Orthorhombic K2Au2HfTe4 from first principles

This crystal was modelled from K2Ag2ZrTe4 (C222; itself a constructed crystal) by replacing Ag by Au, then rearranging the Zr and Au atoms into a pattern of space group C222, then replacing Zr by Hf.

How was it computed?
HSE06: hybrid DFT (VASP), gave the structure
r2SCAN: meta-GGA DFT (VASP), relaxed for itself
PET-MAD-S 1.6: machine-learned potential, relaxed for itself

Computing times, on virtual CPUs of a shared Intel Xeon server
Method | k-points | One run
HSE06 (VASP) | 2×2×2 | 8.9 min on 2 CPUs
r2SCAN (VASP) | 4×4×4 | 3.6 min on 2 CPUs
LAK (VASP) | 4×4×4 | 4.3 min on 4 CPUs
TASK (VASP) | 4×4×4 | 25 min on 1 CPU
r2SCANh (VASP) | 3×3×2 | 3 min on 8 CPUs
PET-MAD-S 1.6 | n/a | under 1 s on 1 CPU
One run is the wall time to compute the 9-atom cell from scratch, at fixed geometry with those k-points, plus any analysis of its bands, orbitals and charges, which differs between methods. Semilocal runs correct the energies, forces and stresses of HSE06 (VASP) for a coarse k-mesh, and a single run's time leaves them out.

A machine-learned potential finds that this structure, once disturbed, distorts and gains at least 13 meV per atom. Spin-orbit coupling is left out of the properties listed below, though the crystal holds Te. Optical values are for the mean permittivity over polarisations, from direct transitions, broadened by 0.1 eV or more, and lack excitons, local fields and phonons. They have a k-mesh of their own (6×6×6), which can leave them a few per cent off. For HSE06 they come from its own bands, often on a coarser mesh. The onset of absorption is not the band gap. In tests on known crystals, it was typically 23% too low in PBEsol and 8% too low in r2SCAN, but 9% too high with the hybrid HSE06. The HSE06 k-mesh is coarse, which can put its gap about 0.1 eV off.

Where are the atoms?
The crystal is orthorhombic (C222). Its primitive cell in extended XYZ format, in Å:
9
Lattice="3.0799 -7.5338 0 3.0804 7.5336 0 0 0 6.3357" pbc="T T T"
K 1.54 3.767 1.452
K 1.54 -3.767 4.883
Au 3.08 0 0
Au 0 0 0
Hf 3.08 0 3.168
Te 4.62 -1.693 4.65
Te 1.54 1.693 4.65
Te 4.62 1.693 1.686
Te 1.54 -1.693 1.686

What does the calculation predict?
Property | Method and value
Band gap (eV) | HSE06 gives 1.28, r2SCAN gives 0.83
Formation energy (eV/atom) | HSE06 gives −0.754, r2SCAN gives −0.759, PET-MAD-S 1.6 gives −0.778
Volume per atom (Å³) | HSE06 gives 32.67, r2SCAN gives 32.37, PET-MAD-S 1.6 gives 32.35
Onset of strong absorption (10 per μm), in eV | HSE06 gives 2.26, r2SCAN gives 1.80

In HSE06 the gap is indirect; the conduction edge is mainly Hf d and Au s.

What is known of its stability?
At 0 K, PBEsol in the program VASP finds a vibration that is very soft or unstable.